Orthorhombic MgSiPSb from first principles

This crystal was derived from MgSiPAs (I212121; itself a constructed crystal) by replacing As by Sb.

Method
HSE06: hybrid DFT (our DFT code), gave the structure
G0W0@r2SCAN: many-body GW (VASP), at the HSE06 geometry
r2SCAN: meta-GGA DFT (our DFT code), relaxed for itself

Computing times, on virtual CPUs of a shared AMD EPYC server
Method | k-points | One run
HSE06 (our DFT code) | 6×6×6 | 77 s on 4 CPUs
r2SCAN (our DFT code) | 6×6×6 | 72 s on 1 CPU
r2SCAN+D4+SOC (our DFT code) | 6×6×6 | 60 s on 2 CPUs
DD-r2SCANH (our DFT code) | 3×3×3 | 60 s on 1 CPU
G0W0@r2SCAN (VASP) | 3×3×3 | not given
evGW@r2SCAN (VASP) | 3×3×3 | not given
One run is the wall time to compute the 8-atom cell from scratch, at fixed geometry with those k-points, plus any analysis of its bands, orbitals and charges, which differs between methods. One run of DD-r2SCANH (our DFT code) leaves out the run for its permittivity.

The G0W0@r2SCAN gap is rough, as its basis and k-mesh aren't fully converged. Spin-orbit coupling is left out of the properties listed below, though the crystal holds Sb. The formation energy's elemental references include orthorhombic P.

Structure
The crystal is orthorhombic (I212121). Its primitive cell in extended XYZ format, in Å:
8
Lattice="-2.9605 3.0712 5.4896 2.9605 -3.0712 5.4896 2.9605 3.0712 -5.4896" pbc="T T T"
Mg 0 4.607 1.096
Mg 0 1.536 4.394
Si 2.961 1.536 1.234
Si 2.961 -1.536 4.256
P 1.48 0.316 0
P 1.48 -0.316 5.49
Sb 1.601 3.071 2.745
Sb 4.32 0 2.745

Stability
At 0 K, HSE06 finds no imaginary vibration at the zone centre.

Properties
Property | Method and value
Band gap (eV) | HSE06 gives 1.33, G0W0@r2SCAN gives 1.48, r2SCAN gives 1.07
Formation energy (eV/atom) | HSE06 gives −0.255, r2SCAN gives −0.267
Volume per atom (Å³) | HSE06 gives 24.96, r2SCAN gives 25.07
Harmonic-mean electron mass (m_e) | r2SCAN gives 0.261

In HSE06 the gap is direct. evGW@r2SCAN tends to overestimate gaps. The self-consistent evGW@r2SCAN in the program VASP gives a band gap of 1.54 eV. LDA+SOC in the program VASP disagrees on the band gap, giving 0.54 eV. PBEsol in our DFT code disagrees on the band gap, giving 0.59 eV.